Relaxed crystal structures

BaEuN2 (C2/m), relaxed in r2SCAN+rVV10:
{"group": "C2/m", "cell": {"a": 13.745, "b": 3.754, "c": 6.735, "beta": 99.7}, "sites": [["Ba", "4i", 0.13, 0, 0.3799], ["Eu", "4i", 0.3459, 0, 0.1231], ["N", "4i", 0.2444, 0, 0.7853], ["N", "4i", 0.4729, 0, 0.4146]]}

GdN (Fm-3m), relaxed in r2SCAN+rVV10:
{"group": "Fm-3m", "cell": {"a": 4.958}, "sites": [["Gd", "4a", 0, 0, 0], ["N", "4b", 0.5, 0.5, 0.5]]}

Gd5N (R-3m), relaxed in r2SCAN+rVV10:
{"group": "R-3m", "cell": {"a": 3.577, "c": 45.309}, "sites": [["Gd", "3a", 0, 0, 0], ["Gd", "6c", 0, 0, 0.1962], ["Gd", "6c", 0, 0, 0.3978], ["N", "3b", 0, 0, 0.5]]}

Gd5N (C2/m), relaxed in r2SCAN+rVV10:
{"group": "C2/m", "cell": {"a": 12.122, "b": 3.608, "c": 8.965, "beta": 120.84}, "sites": [["N", "2a", 0, 0, 0], ["Gd", "2c", 0, 0, 0.5], ["Gd", "4i", 0.1916, 0, 0.2865], ["Gd", "4i", 0.4133, 0, 0.0954]]}

Sc2Mg (Cmcm), relaxed in r2SCAN+rVV10:
{"group": "Cmcm", "cell": {"a": 3.336, "b": 16.393, "c": 5.215}, "sites": [["Sc", "4c", 0, 0.1031, 0.25], ["Sc", "4c", 0, 0.7745, 0.25], ["Mg", "4c", 0, 0.4382, 0.25]]}

CaEuN2 (C2/m), relaxed in r2SCAN+rVV10:
{"group": "C2/m", "cell": {"a": 12.428, "b": 3.549, "c": 6.259, "beta": 95.09}, "sites": [["Ca", "4i", 0.1514, 0, 0.3893], ["Eu", "4i", 0.3651, 0, 0.09], ["N", "4i", 0.0269, 0, 0.0935], ["N", "4i", 0.2434, 0, 0.7547]]}

CaEuN2 (C2/m), relaxed in r2SCAN+rVV10:
{"group": "C2/m", "cell": {"a": 12.254, "b": 3.488, "c": 6.158, "beta": 89.97}, "sites": [["Eu", "4i", 0.1386, 0, 0.4053], ["Ca", "4i", 0.3606, 0, 0.0799], ["N", "4i", 0.019, 0, 0.0983], ["N", "4i", 0.2542, 0, 0.7369]]}

EuBe2N2 (I4/mcm), relaxed in r2SCAN+rVV10:
{"group": "I4/mcm", "cell": {"a": 5.563, "c": 7.293}, "sites": [["Eu", "4a", 0, 0, 0.25], ["Be", "8h", 0.1262, 0.6262, 0], ["N", "8h", 0.3307, 0.8307, 0]]}

Gd (P63/mmc), relaxed in r2SCAN+rVV10:
{"group": "P6_3/mmc", "cell": {"a": 3.616, "c": 5.864}, "sites": [["Gd", "2c", "1/3", "2/3", 0.25]]}
